Relaxed structures from a DFT study of vanadium on Mo's site beside an adatom of H in free-standing monolayer 2H-MoSe2

They can include metastable forms and reference structures, such as a clean host or a free molecule. Learned potentials proposed many of the starting structures, and made any amorphous part.

A slab (HMo35Se72V, charge +1, net moment 1 μB), relaxed in HSE06:
109
Lattice="19.6876 0 0 -9.8438 17.05 0 0 0 19" pbc="T T F"
Se 3.296 1.899 7.205
Se 6.568 1.897 7.202
Se 9.843 1.896 7.201
Se 13.123 1.896 7.213
Se 16.404 1.899 7.216
Se -1.637 4.749 7.196
Se 1.65 4.743 7.202
Se 4.926 4.739 7.202
Se 8.205 4.737 7.2
Se 11.483 4.736 7.203
Se 14.762 4.741 7.201
Se -3.282 7.579 7.203
Se 0.003 7.58 7.202
Se 3.283 7.581 7.198
Se 6.564 7.576 7.201
Se 9.844 7.575 7.2
Se 13.125 7.579 7.2
Se -4.923 10.422 7.201
Se -1.64 10.422 7.201
Se 1.642 10.421 7.202
Se 4.919 10.412 7.201
Se 8.202 10.414 7.213
Se 11.488 10.412 7.204
Se 6.558 13.242 7.203
Se 9.851 13.241 7.206
Se -6.57 13.267 7.214
Se -3.283 13.264 7.203
Se 0 13.263 7.202
Se 3.286 13.262 7.216
Se -8.211 16.12 7.223
Se -4.921 16.108 7.208
Se -1.641 16.104 7.203
Se 1.636 16.105 7.208
Se 4.897 16.097 7.196
Se 0.018 1.882 7.25
Se 8.237 16.118 7.339
V 0.13 0.022 8.881
Mo 3.293 0.013 8.865
Mo 6.568 0.004 8.855
Mo 9.841 0.005 8.855
Mo 16.298 0.018 8.877
Mo 4.932 2.845 8.856
Mo 8.206 2.844 8.853
Mo 11.479 2.842 8.856
Mo -1.637 2.883 8.863
Mo 1.671 2.86 8.863
Mo 14.764 2.857 8.862
Mo 0.001 5.685 8.855
Mo 3.286 5.693 8.853
Mo 6.566 5.684 8.852
Mo 9.844 5.684 8.852
Mo 13.126 5.687 8.853
Mo 16.405 5.68 8.855
Mo -4.923 8.526 8.852
Mo -1.639 8.527 8.851
Mo 1.644 8.525 8.852
Mo 4.922 8.522 8.853
Mo 8.204 8.517 8.855
Mo 11.485 8.519 8.853
Mo -3.282 11.368 8.853
Mo 0.001 11.369 8.853
Mo 3.284 11.359 8.856
Mo 6.547 11.355 8.862
Mo 9.856 11.354 8.863
Mo 13.125 11.362 8.857
Mo 8.201 14.103 8.877
Mo -4.92 14.213 8.858
Mo -1.64 14.209 8.854
Mo 1.636 14.21 8.858
Mo 4.933 14.216 8.866
Mo 11.471 14.208 8.869
Mo 3.277 17.045 8.866
Se 8.239 16.11 10.331
Se 0.021 1.908 10.487
Se 3.303 1.905 10.517
Se 6.571 1.898 10.507
Se 9.84 1.898 10.508
Se 13.115 1.904 10.509
Se 16.398 1.921 10.517
Se 4.928 4.743 10.504
Se 8.205 4.738 10.504
Se 11.482 4.74 10.504
Se -1.638 4.76 10.519
Se 1.653 4.753 10.51
Se 14.759 4.751 10.511
Se -3.281 7.582 10.501
Se 0.002 7.583 10.503
Se 3.282 7.581 10.507
Se 6.563 7.573 10.505
Se 9.845 7.573 10.506
Se 13.126 7.579 10.505
Se -4.919 10.419 10.505
Se -1.64 10.421 10.503
Se 1.638 10.418 10.505
Se 4.912 10.403 10.512
Se 8.202 10.403 10.506
Se 11.495 10.403 10.51
Se 6.543 13.224 10.532
Se 9.864 13.223 10.532
Se -6.56 13.26 10.507
Se -3.28 13.261 10.505
Se -0.003 13.26 10.507
Se 3.277 13.256 10.504
Se -8.184 16.114 10.522
Se -4.91 16.106 10.51
Se -1.641 16.103 10.506
Se 1.625 16.103 10.51
Se 4.878 16.091 10.544
H 8.146 16.078 11.804

A slab (HMo35Se72V), relaxed in HSE06:
109
Lattice="19.6876 0 0 -9.8438 17.05 0 0 0 19" pbc="T T F"
Se 3.274 1.893 7.814
Se 6.558 1.894 7.789
Se 9.844 1.894 7.779
Se 13.13 1.894 7.788
Se 16.414 1.893 7.814
Se -1.639 4.719 7.803
Se 1.639 4.718 7.803
Se 4.919 4.731 7.789
Se 8.202 4.734 7.778
Se 11.486 4.734 7.778
Se 14.768 4.731 7.789
Se -3.28 7.573 7.78
Se 0 7.566 7.788
Se 3.281 7.573 7.78
Se 6.562 7.576 7.776
Se 9.844 7.577 7.774
Se 13.126 7.576 7.776
Se -4.923 10.42 7.776
Se -1.641 10.417 7.776
Se 1.641 10.417 7.776
Se 4.923 10.42 7.776
Se 8.204 10.422 7.779
Se 11.484 10.422 7.779
Se -6.569 13.269 7.788
Se -3.286 13.264 7.781
Se 0 13.261 7.776
Se 3.287 13.264 7.781
Se 6.57 13.269 7.788
Se 9.844 13.266 7.795
Se -4.933 16.108 7.794
Se -1.643 16.104 7.78
Se 1.644 16.104 7.78
Se 4.934 16.108 7.794
Se 0 1.85 7.886
Se -8.248 16.131 7.865
Se 8.249 16.132 7.865
Mo 9.844 -0.001 9.429
Mo 4.927 2.843 9.449
Mo 8.205 2.842 9.431
Mo 11.483 2.842 9.431
Mo 14.761 2.844 9.449
Mo -3.284 5.688 9.44
Mo 0 5.68 9.449
Mo 3.284 5.687 9.44
Mo 6.564 5.684 9.43
Mo 9.844 5.683 9.426
Mo 13.123 5.684 9.43
Mo -4.922 8.526 9.426
Mo -1.641 8.525 9.429
Mo 1.642 8.524 9.429
Mo 4.923 8.525 9.426
Mo 8.203 8.524 9.425
Mo 11.485 8.524 9.425
Mo -6.56 11.365 9.43
Mo -3.281 11.365 9.426
Mo 0 11.365 9.425
Mo 3.282 11.365 9.426
Mo 6.561 11.365 9.43
Mo 9.844 11.362 9.435
Mo -4.922 14.208 9.438
Mo -1.639 14.207 9.428
Mo 1.64 14.207 9.428
Mo 4.923 14.208 9.438
Mo -3.279 17.047 9.437
Mo 3.279 17.048 9.437
V 0 0.002 9.503
Mo 3.296 0.007 9.466
Mo 16.392 0.008 9.466
Mo 1.662 2.852 9.481
Mo 18.025 2.853 9.481
Mo 8.205 14.189 9.455
Mo 11.484 14.189 9.455
Se 3.309 1.898 11.12
Se 6.575 1.893 11.088
Se 9.844 1.893 11.08
Se 13.113 1.893 11.087
Se 16.379 1.898 11.12
Se 4.931 4.745 11.089
Se 8.206 4.738 11.078
Se 11.481 4.738 11.078
Se 14.756 4.746 11.088
Se -1.656 4.767 11.109
Se 1.655 4.766 11.109
Se -3.285 7.588 11.081
Se 0 7.587 11.084
Se 3.286 7.587 11.081
Se 6.564 7.58 11.077
Se 9.844 7.577 11.075
Se 13.124 7.58 11.076
Se -4.919 10.417 11.077
Se -1.64 10.421 11.076
Se 1.641 10.421 11.076
Se 4.92 10.417 11.077
Se 8.201 10.413 11.079
Se 11.488 10.412 11.079
Se -6.552 13.246 11.093
Se 6.553 13.246 11.093
Se 9.844 13.239 11.103
Se -3.276 13.256 11.079
Se 0.001 13.258 11.076
Se 3.277 13.257 11.079
Se -8.173 16.074 11.094
Se -4.904 16.095 11.099
Se -1.635 16.099 11.081
Se 1.636 16.099 11.081
Se 4.904 16.095 11.099
Se 8.172 16.074 11.095
H -0.006 0.366 11.226
Se 0 2.029 11.175

A slab (HMo35Se72V), relaxed in HSE06:
109
Lattice="19.6876 0 0 -9.8438 17.05 0 0 0 19" pbc="T T F"
Se 3.277 1.895 7.796
Se 6.56 1.898 7.78
Se 9.845 1.899 7.776
Se 13.13 1.898 7.789
Se 16.411 1.892 7.814
Se -1.639 4.727 7.794
Se 1.638 4.729 7.788
Se 4.92 4.738 7.78
Se 8.204 4.74 7.775
Se 11.486 4.74 7.778
Se 14.769 4.736 7.789
Se -3.28 7.578 7.78
Se 0 7.575 7.782
Se 3.281 7.58 7.776
Se 6.564 7.582 7.776
Se 9.845 7.583 7.778
Se 13.126 7.582 7.779
Se -4.924 10.425 7.78
Se -1.64 10.423 7.776
Se 1.643 10.424 7.776
Se 4.926 10.426 7.78
Se 8.206 10.427 7.789
Se 11.483 10.427 7.789
Se -6.573 13.272 7.795
Se -3.286 13.268 7.782
Se 0.003 13.266 7.776
Se 3.292 13.271 7.788
Se 6.577 13.275 7.803
Se 9.842 13.272 7.814
Se -4.933 16.109 7.789
Se -1.642 16.107 7.776
Se 1.645 16.108 7.78
Se 4.938 16.113 7.803
Se -0.002 1.844 7.865
Se -8.251 16.131 7.866
Se 8.243 16.129 7.886
Mo 6.565 0.002 9.431
Mo 9.843 0.004 9.427
Mo 13.12 0.004 9.44
Mo 4.926 2.847 9.436
Mo 8.204 2.846 9.426
Mo 11.483 2.846 9.43
Mo 14.762 2.848 9.449
Mo -3.28 5.69 9.437
Mo 0.001 5.686 9.439
Mo 3.282 5.69 9.431
Mo 6.564 5.688 9.426
Mo 9.844 5.687 9.426
Mo 13.124 5.689 9.431
Mo -4.921 8.529 9.429
Mo -1.64 8.53 9.428
Mo 1.642 8.529 9.427
Mo 4.922 8.528 9.427
Mo 8.203 8.526 9.43
Mo 11.486 8.527 9.431
Mo -6.559 11.369 9.437
Mo -3.28 11.37 9.428
Mo 0.001 11.371 9.425
Mo 3.283 11.37 9.43
Mo 6.561 11.366 9.44
Mo 9.845 11.365 9.449
Mo -4.922 14.213 9.439
Mo -1.639 14.213 9.427
Mo 1.641 14.213 9.43
Mo 4.926 14.214 9.449
V -0.002 0.002 9.504
Mo 3.297 0.014 9.456
Mo 16.387 0.018 9.481
Mo 1.657 2.854 9.456
Mo 18.033 2.854 9.466
Mo 8.206 14.188 9.481
Mo 11.485 14.195 9.466
Se 0.009 1.939 11.095
Se 3.3 1.909 11.104
Se 6.57 1.899 11.08
Se 9.841 1.898 11.077
Se 13.112 1.901 11.089
Se 16.389 1.92 11.12
Se 4.927 4.746 11.08
Se 8.204 4.74 11.076
Se 11.481 4.741 11.079
Se -1.643 4.759 11.099
Se 1.649 4.756 11.093
Se 14.761 4.751 11.088
Se -3.28 7.588 11.081
Se 0.002 7.587 11.08
Se 3.282 7.584 11.078
Se 6.561 7.579 11.077
Se 9.844 7.578 11.079
Se 13.127 7.582 11.08
Se -4.916 10.421 11.081
Se -1.638 10.424 11.077
Se 1.64 10.423 11.077
Se 4.916 10.415 11.082
Se 8.2 10.41 11.089
Se 11.492 10.413 11.088
Se 6.545 13.237 11.109
Se 9.855 13.239 11.12
Se -6.547 13.253 11.099
Se -3.275 13.263 11.08
Se 0 13.264 11.077
Se 3.274 13.261 11.084
Se -8.163 16.093 11.095
Se -4.904 16.105 11.093
Se -1.638 16.105 11.078
Se 1.631 16.105 11.082
Se 4.889 16.104 11.109
Se 8.088 16.04 11.175
H 9.533 16.872 11.225

A slab (HMo35Se72V, charge +2), relaxed in HSE06:
109
Lattice="19.6876 0 0 -9.8438 17.05 0 0 0 19" pbc="T T F"
Se 0.006 1.867 7.242
Se 3.296 1.899 7.197
Se 6.57 1.894 7.199
Se 9.841 1.896 7.199
Se 13.125 1.897 7.214
Se 16.398 1.898 7.212
Se -1.639 4.738 7.199
Se 1.647 4.727 7.211
Se 4.925 4.739 7.201
Se 8.207 4.739 7.195
Se 11.484 4.735 7.201
Se 14.758 4.74 7.2
Se -3.28 7.572 7.203
Se 0 7.575 7.199
Se 3.284 7.58 7.194
Se 6.565 7.573 7.2
Se 9.842 7.575 7.198
Se 13.126 7.579 7.197
Se -4.924 10.42 7.201
Se -1.638 10.421 7.197
Se 1.644 10.416 7.201
Se 4.92 10.414 7.2
Se 8.205 10.416 7.213
Se 11.488 10.408 7.202
Se 6.564 13.247 7.203
Se 9.846 13.241 7.208
Se -6.569 13.265 7.212
Se -3.281 13.259 7.198
Se -0.001 13.262 7.2
Se 3.292 13.266 7.215
Se -8.219 16.119 7.224
Se -4.929 16.108 7.214
Se -1.638 16.103 7.197
Se 1.64 16.103 7.205
Se 4.908 16.102 7.197
Se 8.255 16.133 7.341
V 0.139 0.046 8.883
Mo 3.27 0.024 8.866
Mo 6.572 0.001 8.854
Mo 9.844 0.002 8.854
Mo 16.307 0.033 8.883
Mo 1.664 2.825 8.865
Mo 4.93 2.841 8.856
Mo 8.203 2.849 8.852
Mo 11.477 2.839 8.856
Mo -1.647 2.861 8.867
Mo 14.769 2.858 8.864
Mo -0.003 5.682 8.856
Mo 3.287 5.695 8.853
Mo 6.568 5.677 8.851
Mo 9.845 5.683 8.852
Mo 13.124 5.689 8.854
Mo 16.402 5.671 8.856
Mo -4.921 8.524 8.852
Mo -1.639 8.528 8.851
Mo 1.643 8.516 8.851
Mo 4.922 8.521 8.853
Mo 8.203 8.518 8.855
Mo 11.485 8.516 8.854
Mo -3.28 11.364 8.852
Mo 0.003 11.366 8.851
Mo 3.284 11.361 8.856
Mo 6.55 11.358 8.863
Mo 9.861 11.355 8.865
Mo 13.12 11.362 8.857
Mo 8.202 14.109 8.881
Mo -4.915 14.203 8.856
Mo -1.644 14.211 8.852
Mo 1.636 14.208 8.856
Mo 4.943 14.22 8.867
Mo 11.471 14.208 8.87
Mo 3.279 17.045 8.865
Se 8.255 16.13 10.331
Se 0.013 1.896 10.501
Se 3.306 1.906 10.526
Se 6.574 1.895 10.507
Se 9.837 1.896 10.508
Se 13.115 1.904 10.509
Se 16.391 1.923 10.53
Se 1.651 4.739 10.504
Se 4.927 4.742 10.505
Se 8.207 4.739 10.507
Se 11.482 4.738 10.505
Se -1.639 4.751 10.52
Se 14.755 4.752 10.515
Se -3.28 7.577 10.502
Se 0 7.58 10.506
Se 3.283 7.58 10.51
Se 6.563 7.57 10.505
Se 9.843 7.572 10.508
Se 13.127 7.58 10.508
Se -4.92 10.417 10.505
Se -1.638 10.421 10.505
Se 1.64 10.414 10.504
Se 4.912 10.405 10.513
Se 8.204 10.404 10.508
Se 11.496 10.399 10.514
Se 6.547 13.227 10.536
Se 9.862 13.222 10.535
Se -6.557 13.257 10.51
Se -3.277 13.256 10.508
Se -0.005 13.259 10.506
Se 3.281 13.259 10.504
Se -8.19 16.112 10.523
Se -4.916 16.106 10.503
Se -1.638 16.102 10.508
Se 1.628 16.1 10.511
Se 4.882 16.095 10.545
H 8.178 16.098 11.806

A slab (HMo35Se72V, charge -1, net moment 1 μB), relaxed in r2SCAN+rVV10:
109
Lattice="19.822 0 0 -9.911 17.1663 0 0 0 19" pbc="T T F"
Se 6.599 1.907 7.724
Se 9.911 1.906 7.714
Se 13.223 1.907 7.724
Se -1.644 4.747 7.749
Se 1.645 4.747 7.749
Se 4.949 4.762 7.725
Se 8.256 4.764 7.709
Se 11.567 4.764 7.709
Se 14.874 4.762 7.725
Se -3.297 7.622 7.707
Se 0 7.614 7.722
Se 3.298 7.622 7.707
Se 6.603 7.623 7.699
Se 9.911 7.624 7.695
Se 13.22 7.623 7.699
Se -4.946 10.485 7.691
Se -1.648 10.485 7.699
Se 1.648 10.485 7.699
Se 4.947 10.485 7.691
Se 8.255 10.488 7.685
Se 11.568 10.488 7.685
Se -6.588 13.344 7.681
Se 6.589 13.344 7.681
Se -3.297 13.353 7.699
Se 0 13.351 7.701
Se 3.298 13.353 7.699
Se 9.911 13.354 7.684
Se -8.236 16.208 7.697
Se -4.953 16.222 7.715
Se -1.651 16.214 7.71
Se 1.651 16.214 7.71
Se 4.954 16.222 7.715
Se 8.237 16.208 7.697
Se 3.284 1.922 7.756
Se 16.538 1.922 7.756
Se 0 1.856 7.86
Mo 8.258 8.584 9.347
Mo 11.565 8.584 9.347
Mo -6.598 11.44 9.343
Mo 6.598 11.44 9.343
Mo 9.911 11.44 9.336
Mo -8.235 14.281 9.336
Mo 8.236 14.281 9.335
V 9.911 17.039 9.287
Mo 3.329 0.011 9.387
Mo 16.494 0.011 9.386
Mo 4.959 2.864 9.393
Mo 8.261 2.86 9.371
Mo 11.562 2.86 9.371
Mo 14.864 2.864 9.393
Mo -3.305 5.734 9.381
Mo 0.001 5.726 9.4
Mo 3.306 5.734 9.381
Mo 6.609 5.725 9.366
Mo 9.911 5.723 9.359
Mo 13.214 5.725 9.366
Mo -4.953 8.585 9.355
Mo -1.652 8.587 9.365
Mo 1.653 8.587 9.365
Mo 4.954 8.585 9.355
Mo -3.299 11.442 9.353
Mo 0 11.443 9.357
Mo 3.3 11.442 9.353
Mo -4.95 14.298 9.356
Mo -1.648 14.302 9.361
Mo 1.649 14.302 9.361
Mo 4.951 14.298 9.356
Mo -3.296 17.159 9.374
Mo 0 17.162 9.369
Mo 3.296 17.159 9.374
Mo 1.681 2.89 9.454
Mo 18.142 2.89 9.453
Se 6.62 1.902 11.034
Se 9.911 1.904 11.026
Se 13.203 1.902 11.034
Se 4.966 4.781 11.036
Se 8.263 4.773 11.021
Se 11.56 4.773 11.021
Se 14.857 4.781 11.036
Se -3.31 7.649 11.024
Se 3.311 7.649 11.024
Se 6.611 7.64 11.012
Se 9.911 7.638 11.006
Se 13.212 7.64 11.012
Se 0 7.651 11.032
Se -4.955 10.493 11.007
Se -1.652 10.496 11.016
Se 1.653 10.496 11.016
Se 4.956 10.493 11.007
Se 8.261 10.495 10.997
Se 11.562 10.495 10.997
Se -6.604 13.34 11.007
Se -3.302 13.345 11.013
Se 0 13.347 11.017
Se 3.303 13.345 11.013
Se 6.605 13.34 11.007
Se 9.911 13.35 10.984
Se -8.265 16.191 10.984
Se -4.944 16.196 11.03
Se -1.647 16.203 11.026
Se 1.647 16.203 11.026
Se 4.945 16.196 11.03
Se 8.266 16.191 10.984
Se 3.332 1.895 11.068
Se 16.491 1.895 11.068
Se -1.677 4.824 11.071
Se 1.678 4.825 11.071
H 0.002 0.691 11.212
Se 0 2.202 11.319

A slab (HMo35Se72V, charge -1, net moment 1 μB), relaxed in r2SCAN+rVV10:
109
Lattice="19.822 0 0 -9.911 17.1663 0 0 0 19" pbc="T T F"
Se 16.52 1.936 7.234
Se 4.934 16.196 7.23
Se 0.005 1.847 7.332
Se 3.298 1.907 7.276
Se 6.601 1.905 7.264
Se 9.906 1.906 7.254
Se 13.214 1.907 7.251
Se -1.641 4.76 7.272
Se 1.648 4.76 7.276
Se 4.95 4.769 7.271
Se 8.255 4.77 7.262
Se 11.562 4.773 7.256
Se 14.87 4.782 7.255
Se -3.297 7.631 7.265
Se 0.003 7.627 7.273
Se 3.303 7.63 7.274
Se 6.605 7.634 7.271
Se 9.909 7.636 7.266
Se 13.217 7.636 7.261
Se -4.954 10.494 7.266
Se -1.649 10.489 7.267
Se 1.655 10.489 7.271
Se 4.96 10.496 7.279
Se 8.257 10.498 7.28
Se 11.564 10.497 7.272
Se 0.001 13.346 7.263
Se 3.312 13.348 7.275
Se -6.614 13.359 7.274
Se -3.306 13.35 7.266
Se 6.628 13.363 7.297
Se 9.904 13.362 7.299
Se -8.3 16.235 7.332
Se -4.962 16.21 7.265
Se -1.657 16.208 7.258
Se 1.64 16.205 7.251
Se 8.298 16.234 7.375
Mo 3.326 0.006 8.934
Mo 16.447 0.039 8.862
Mo 1.662 2.866 8.943
Mo 4.957 2.862 8.927
Mo 8.259 2.859 8.915
Mo 11.56 2.862 8.906
Mo 14.866 2.874 8.904
Mo 18.163 2.861 8.936
Mo -3.3 5.725 8.921
Mo 0.002 5.723 8.932
Mo 3.3 5.723 8.931
Mo 6.606 5.723 8.924
Mo 9.911 5.723 8.916
Mo 13.216 5.726 8.913
Mo -4.952 8.585 8.92
Mo -1.65 8.585 8.925
Mo 1.652 8.585 8.93
Mo 4.954 8.584 8.931
Mo 8.258 8.583 8.928
Mo 11.566 8.584 8.922
Mo -6.6 11.446 8.928
Mo -3.3 11.443 8.923
Mo 0.001 11.444 8.924
Mo 3.302 11.443 8.932
Mo 6.606 11.447 8.944
Mo 9.915 11.436 8.937
Mo -8.251 14.292 8.949
Mo -4.953 14.305 8.927
Mo -1.65 14.303 8.919
Mo 1.648 14.305 8.918
Mo 4.96 14.307 8.934
Mo -3.302 17.161 8.919
Mo -0.003 17.163 8.911
Mo 3.291 17.156 8.902
V 0.02 0 8.988
Mo 8.268 14.285 8.986
Se 0.002 1.885 10.58
Se 3.314 1.91 10.593
Se 6.613 1.904 10.575
Se 9.914 1.906 10.567
Se 13.214 1.905 10.554
Se 16.506 1.905 10.568
Se -1.654 4.767 10.587
Se 1.651 4.771 10.595
Se 4.957 4.769 10.583
Se 8.262 4.765 10.573
Se 11.565 4.765 10.567
Se 14.865 4.769 10.571
Se -3.303 7.629 10.579
Se -0.001 7.631 10.586
Se 3.302 7.63 10.587
Se 6.608 7.627 10.584
Se 9.915 7.626 10.577
Se 13.218 7.627 10.575
Se -4.949 10.489 10.58
Se -1.65 10.491 10.581
Se 1.649 10.492 10.587
Se 4.95 10.488 10.592
Se 8.261 10.483 10.593
Se 11.574 10.482 10.585
Se -6.593 13.348 10.596
Se 6.59 13.347 10.613
Se 9.932 13.323 10.61
Se -3.298 13.351 10.579
Se 0 13.353 10.578
Se 3.298 13.357 10.582
Se -8.248 16.23 10.576
Se -4.944 16.21 10.587
Se -1.648 16.211 10.573
Se 1.648 16.215 10.57
Se 4.95 16.228 10.568
Se 8.363 16.183 10.715
H 9.319 15.603 11.77

A slab (HMo35Se72V, charge -1, net moment 1 μB), relaxed in r2SCAN+rVV10:
109
Lattice="19.822 0 0 -9.911 17.1663 0 0 0 19" pbc="T T F"
Se 3.304 1.898 7.237
Se 6.607 1.902 7.227
Se 9.905 1.906 7.228
Se 13.202 1.903 7.239
Se 16.498 1.934 7.235
Se -1.655 4.781 7.226
Se 1.649 4.765 7.227
Se 4.951 4.765 7.229
Se 8.255 4.768 7.228
Se 11.559 4.769 7.23
Se 14.861 4.777 7.235
Se -3.303 7.634 7.227
Se 0.001 7.629 7.229
Se 3.302 7.628 7.226
Se 6.605 7.63 7.226
Se 9.908 7.632 7.229
Se 13.214 7.633 7.23
Se -4.949 10.489 7.226
Se -1.648 10.488 7.225
Se 1.653 10.489 7.224
Se 4.954 10.489 7.226
Se 8.258 10.496 7.238
Se 11.567 10.491 7.231
Se -6.594 13.344 7.233
Se -3.295 13.344 7.225
Se 0.002 13.345 7.224
Se 9.922 13.35 7.231
Se 3.304 13.351 7.235
Se 6.604 13.352 7.221
Se -8.214 16.203 7.225
Se -4.93 16.202 7.223
Se -1.647 16.204 7.223
Se 1.637 16.207 7.225
Se 4.917 16.209 7.204
Se -0.011 1.888 7.276
Se 8.298 16.275 7.364
V 0.208 -0.001 8.897
Mo 16.363 0.046 8.9
Mo 1.665 2.876 8.89
Mo 4.96 2.857 8.885
Mo 8.255 2.859 8.883
Mo 11.55 2.862 8.887
Mo 14.848 2.874 8.894
Mo 18.123 2.905 8.897
Mo -3.3 5.738 8.889
Mo -0.001 5.726 8.887
Mo 3.3 5.726 8.884
Mo 6.603 5.723 8.883
Mo 9.907 5.724 8.884
Mo 13.207 5.729 8.886
Mo -4.952 8.587 8.885
Mo -1.651 8.586 8.884
Mo 1.653 8.587 8.883
Mo 4.954 8.583 8.883
Mo 8.256 8.582 8.885
Mo 11.561 8.585 8.886
Mo -6.594 11.435 8.887
Mo -3.297 11.44 8.884
Mo 0.004 11.441 8.883
Mo 3.302 11.438 8.884
Mo 6.593 11.447 8.889
Mo 9.921 11.445 8.891
Mo 8.254 14.227 8.893
Mo -8.241 14.288 8.893
Mo -4.936 14.299 8.887
Mo -1.646 14.298 8.883
Mo 1.643 14.303 8.885
Mo 4.957 14.315 8.888
Mo -6.559 17.146 8.891
Mo 3.278 17.144 8.89
Mo -3.288 17.157 8.884
Mo -0.007 17.161 8.884
Se 8.291 16.279 10.325
Se 0.002 1.903 10.516
Se 3.311 1.901 10.54
Se 6.609 1.903 10.54
Se 9.902 1.905 10.541
Se 13.193 1.904 10.541
Se 1.653 4.772 10.546
Se 4.952 4.767 10.538
Se 8.254 4.768 10.538
Se 11.556 4.771 10.541
Se 14.858 4.785 10.544
Se -3.302 7.639 10.545
Se 0.003 7.633 10.54
Se 3.302 7.629 10.54
Se 6.604 7.628 10.541
Se 9.908 7.63 10.541
Se 13.214 7.634 10.541
Se -4.946 10.488 10.544
Se -1.646 10.489 10.541
Se 1.652 10.489 10.542
Se 4.949 10.485 10.544
Se 8.257 10.489 10.539
Se 11.571 10.487 10.544
Se -6.588 13.34 10.544
Se -3.292 13.343 10.543
Se 0 13.344 10.542
Se 3.3 13.348 10.535
Se -1.647 16.204 10.543
Se 1.629 16.204 10.547
Se 16.492 1.947 10.561
Se -1.654 4.791 10.556
Se 6.595 13.343 10.557
Se 9.928 13.342 10.554
Se -8.197 16.197 10.566
Se -4.923 16.201 10.551
Se 4.901 16.201 10.58
H 8.143 16.15 11.796

A slab (HMo35Se72V, charge -1, net moment 3 μB), relaxed in r2SCAN+rVV10:
109
Lattice="19.822 0 0 -9.911 17.1663 0 0 0 19" pbc="T T F"
Se 6.597 1.91 7.736
Se 9.917 1.907 7.726
Se 13.244 1.908 7.736
Se -1.643 4.84 7.72
Se 4.943 4.759 7.74
Se 8.259 4.758 7.72
Se 11.577 4.757 7.725
Se 14.889 4.759 7.742
Se -3.302 7.646 7.724
Se 0.003 7.642 7.738
Se 3.294 7.622 7.717
Se 6.602 7.612 7.707
Se 9.915 7.612 7.703
Se 13.225 7.616 7.709
Se -4.945 10.49 7.698
Se -1.651 10.499 7.709
Se 1.642 10.492 7.706
Se 4.939 10.473 7.694
Se 8.253 10.47 7.686
Se 11.573 10.472 7.689
Se -6.581 13.332 7.683
Se 3.283 13.341 7.701
Se 6.573 13.317 7.676
Se 9.918 13.327 7.676
Se -3.298 13.359 7.707
Se -0.006 13.357 7.709
Se -8.196 16.176 7.653
Se -4.954 16.227 7.729
Se -1.655 16.219 7.72
Se 1.643 16.217 7.722
Se 4.91 16.19 7.686
Se 8.212 16.166 7.686
Se 3.268 1.931 7.772
Se 16.596 1.901 7.815
Se 1.634 4.756 7.775
Se -0.034 1.847 7.959
Mo -6.598 11.435 9.349
Mo 6.592 11.423 9.343
Mo 9.913 11.423 9.335
Mo 8.234 14.241 9.323
Mo -8.232 14.268 9.33
V 9.962 16.9 9.256
Mo 3.313 0.009 9.392
Mo 9.906 -0.002 9.38
Mo 4.955 2.859 9.406
Mo 8.263 2.859 9.383
Mo 11.573 2.852 9.384
Mo 14.879 2.862 9.406
Mo 3.302 5.742 9.397
Mo 6.61 5.718 9.377
Mo 9.915 5.715 9.37
Mo 13.226 5.721 9.381
Mo -3.299 5.76 9.401
Mo -0.009 5.764 9.423
Mo -4.96 8.598 9.367
Mo -1.653 8.61 9.38
Mo 1.657 8.603 9.378
Mo 4.953 8.579 9.362
Mo 8.259 8.572 9.352
Mo 11.567 8.573 9.355
Mo 3.295 11.437 9.358
Mo -3.302 11.451 9.363
Mo -0.003 11.452 9.367
Mo -4.953 14.298 9.363
Mo -1.652 14.308 9.371
Mo 1.644 14.3 9.368
Mo 4.934 14.285 9.355
Mo 6.527 17.057 9.382
Mo -3.297 17.163 9.386
Mo 3.302 17.153 9.381
Mo 1.685 2.907 9.485
Mo -1.649 3.088 9.48
Se 6.619 1.903 11.047
Se 9.917 1.904 11.039
Se 13.225 1.897 11.046
Se 16.555 1.858 11.031
Se 4.965 4.779 11.047
Se 8.265 4.77 11.033
Se 11.567 4.767 11.032
Se 6.612 7.634 11.019
Se 9.912 7.63 11.015
Se 13.212 7.637 11.025
Se -3.319 7.68 11.039
Se 3.313 7.657 11.038
Se -4.959 10.503 11.02
Se -1.655 10.515 11.031
Se 1.651 10.508 11.028
Se 4.954 10.487 11.012
Se 8.26 10.484 10.997
Se 11.561 10.486 11.001
Se -6.608 13.336 11.01
Se 3.295 13.335 11.018
Se 6.599 13.32 11.002
Se 9.914 13.331 10.978
Se -3.307 13.353 11.023
Se -0.004 13.354 11.028
Se -8.27 16.175 11.002
Se -4.953 16.199 11.034
Se -1.651 16.206 11.039
Se 1.644 16.204 11.032
Se 8.261 16.155 10.966
H -0.142 0.777 11.101
Se 3.327 1.892 11.084
Se 1.678 4.848 11.093
Se 14.869 4.775 11.051
Se 0.006 7.688 11.05
Se 4.911 16.16 11.061
Se -1.679 4.931 11.151
Se -0.011 2.257 11.347
